Relaxed structures: Im-3m Nb(100) on Fm-3m NaF(100)

1 cell of Nb(100) on 1 of NaF(100), with [010] along [011]; the film is strained by −2.4% and −2.4% in the plane and +3.0% along its normal. The learned potential PET-MAD placed the film on the substrate, for up to three pairs of terminations. DFT then relaxed up to 6 Å on each side of the interface, with the rest of the substrate held and the rest of the film rigid, and the same atoms of each slab alone.

The interface (F8Na8Nb7), relaxed in r2SCAN+rVV10:
23
Lattice="3.2144 0 0 0 3.2144 0 0 0 43.2" pbc="T T F"
Na 1.608 1.604 7.522
F 0.002 3.213 7.486
Na 0.006 0.003 9.796
F 1.615 1.611 9.802
F 0 0 12.09
Na 1.607 1.607 12.09
Na 0 0 14.363
F 1.607 1.607 14.363
F 0 0 16.636
Na 1.607 1.607 16.636
Na 0.003 0 18.924
F 1.61 1.608 18.924
F 0.006 0.001 21.212
Na 1.613 1.608 21.209
Na 0.009 0.002 23.507
F 1.616 1.609 23.496
Nb 1.619 1.607 25.934
Nb 0.021 3.201 27.453
Nb 1.632 1.587 29.124
Nb 0.03 3.187 30.88
Nb 1.637 1.579 32.579
Nb 0.029 3.185 34.265
Nb 1.634 1.575 35.811

The strained slab of Im-3m Nb(100) alone (Nb7), relaxed in r2SCAN+rVV10:
7
Lattice="3.2144 0 0 0 3.2144 0 0 0 23.04" pbc="T T F"
Nb 1.631 1.582 6.523
Nb 0.024 3.195 8.11
Nb 1.631 1.59 9.761
Nb 0.025 3.2 11.518
Nb 1.632 1.593 13.218
Nb 0.025 3.198 14.903
Nb 1.63 1.588 16.45
